Relaxed surfaces of ThUAl6 (Fm-3m)

Miller indices refer to the conventional cell with roughly a = 8.7 Å. A slab's termination, or an adsorbate's site, needn't be the most stable one. Unless it was free, the lattice is the bulk crystal's, which may come from another functional.

A (111) slab (12 Al, 2 Th and 2 U atoms, net moment 5.2 μB), relaxed in RPBE with the first 8 atoms held:
16
Lattice="6.1958 0 0 -3.0979 5.3657 0 0 0 23.2083" pbc="T T F"
Al 1.68 0.97 6.596
Al 4.516 0.97 6.596
Al 3.098 3.426 6.596
U 0 3.577 6.63
Th 0 0 9.089
Al 3.098 0 9.089
Al -1.549 2.683 9.089
Al 1.549 2.683 9.089
Al 0 1.805 11.618
U 3.098 1.789 11.613
Al -1.534 4.463 11.618
Al 1.534 4.463 11.618
Al 1.416 0.818 13.987
Al 4.78 0.818 13.987
Al 3.098 3.73 13.987
Th 0 3.577 14.187

A (111) slab (12 Al, 2 Th and 2 U atoms, net moment 5.1 μB), relaxed in RPBE with the first 8 atoms held:
16
Lattice="6.1958 0 0 -3.0979 5.3657 0 0 0 23.2083" pbc="T T F"
Th 0 3.577 6.526
Al 1.415 0.817 6.705
Al 4.781 0.817 6.705
Al 3.098 3.732 6.705
Al 0 1.789 9.089
U 3.098 1.789 9.089
Al -1.549 4.471 9.089
Al 1.549 4.471 9.089
Al 3.098 0.03 11.599
Al 1.575 2.668 11.599
Al 4.621 2.668 11.599
Th 0 0 11.655
U 0 3.577 14.049
Al 1.692 0.977 14.116
Al 4.504 0.977 14.116
Al 3.098 3.413 14.116

A (111) slab with H added as an adsorbate (12 Al, 1 H, 2 Th and 2 U atoms, net moment 5.3 μB), relaxed in RPBE with the first 8 atoms held:
17
Lattice="6.1958 0 0 -3.0979 5.3657 0 0 0 23.2083" pbc="T T F"
Al 1.68 0.97 6.596
Al 4.516 0.97 6.596
Al 3.098 3.426 6.596
U 0 3.577 6.63
Th 0 0 9.089
Al 3.098 0 9.089
Al -1.549 2.683 9.089
Al 1.549 2.683 9.089
U 3.095 1.751 11.607
Al 0.013 1.875 11.588
Al -1.51 4.419 11.606
Al 1.621 4.497 11.675
Al 1.303 0.858 13.931
Al 3.21 3.626 13.945
Al 4.747 0.988 14.097
Th 0.072 3.712 14.229
H 4.194 0.04 15.423

A (111) slab with H added as an adsorbate (12 Al, 1 H, 2 Th and 2 U atoms, net moment 5.3 μB), relaxed in RPBE with the first 8 atoms held:
17
Lattice="6.1958 0 0 -3.0979 5.3657 0 0 0 23.2083" pbc="T T F"
Th 0 3.577 6.526
Al 1.415 0.817 6.705
Al 4.781 0.817 6.705
Al 3.098 3.732 6.705
Al 0 1.789 9.089
U 3.098 1.789 9.089
Al -1.549 4.471 9.089
Al 1.549 4.471 9.089
Al 3.081 0.1 11.643
Al -1.516 2.713 11.561
Al 1.532 2.665 11.594
Th 3.068 5.343 11.651
Al 1.58 1.049 14.086
Al 3.173 3.356 14.09
U 0.056 3.679 14.088
Al 4.606 1.021 14.195
H 1.03 5.23 15.391

A (111) slab with H added as an adsorbate (12 Al, 1 H, 2 Th and 2 U atoms, net moment 5.4 μB), relaxed in RPBE with the first 8 atoms held:
17
Lattice="6.1958 0 0 -3.0979 5.3657 0 0 0 23.2083" pbc="T T F"
Al 1.68 0.97 6.596
Al 4.516 0.97 6.596
Al 3.098 3.426 6.596
U 0 3.577 6.63
Th 0 0 9.089
Al 3.098 0 9.089
Al -1.549 2.683 9.089
Al 1.549 2.683 9.089
Al 0 1.812 11.611
U 3.098 1.78 11.593
Al -1.547 4.466 11.651
Al 1.547 4.466 11.651
Al 3.098 3.655 14.002
Al 1.444 0.802 14.085
Al 4.752 0.802 14.085
Th 0 3.566 14.216
H 3.098 0.307 15.102
